Relaxed structures: Fm-3m Pt(111) on Fm-3m BaF2(111)

7 cells of Pt(111) on 3 of BaF2(111), with [2-31] along [1-21]; the film is strained by +2.4% and +2.4% in the plane and −2.9% along its normal. The learned potential PET-MAD placed the film on the substrate, for up to three pairs of terminations. DFT then relaxed up to 6 Å on each side of the interface, with the rest of the substrate held and the rest of the film rigid, and the same atoms of each slab alone.

The strained slab of Fm-3m Pt(111) alone (Pt42), relaxed in r2SCAN+rVV10:
42
Lattice="0 7.5386 0 -6.5286 -3.7693 0 0 0 24" pbc="T T F"
Pt -4.35 -2.506 6.529
Pt -6.215 -0.352 6.529
Pt -3.417 0.186 6.529
Pt -0.619 0.725 6.529
Pt -5.283 2.34 6.529
Pt -2.485 2.879 6.529
Pt -1.552 5.571 6.529
Pt -5.906 -1.967 8.752
Pt -3.108 -1.429 8.752
Pt -4.973 0.725 8.752
Pt -2.175 1.263 8.752
Pt -4.041 3.417 8.752
Pt -1.243 3.956 8.752
Pt -0.31 6.648 8.752
Pt -4.66 -0.889 10.923
Pt -1.861 -0.35 10.923
Pt -6.525 1.265 10.923
Pt -3.727 1.804 10.923
Pt -0.929 2.342 10.923
Pt -5.592 3.958 10.923
Pt -2.794 4.496 10.923
Pt -4.348 -2.506 13.092
Pt -6.213 -0.352 13.092
Pt -3.415 0.187 13.092
Pt -0.617 0.725 13.092
Pt -5.28 2.34 13.092
Pt -2.482 2.879 13.092
Pt -1.55 5.571 13.092
Pt -5.905 -1.968 15.274
Pt -3.107 -1.43 15.274
Pt -4.973 0.724 15.274
Pt -2.175 1.263 15.274
Pt -4.04 3.417 15.274
Pt -1.242 3.955 15.274
Pt -0.309 6.647 15.274
Pt -4.667 -0.892 17.493
Pt -1.869 -0.354 17.493
Pt -3.735 1.8 17.493
Pt -0.937 2.339 17.493
Pt -5.6 3.954 17.493
Pt -2.802 4.492 17.493
Pt -0.004 5.031 17.493
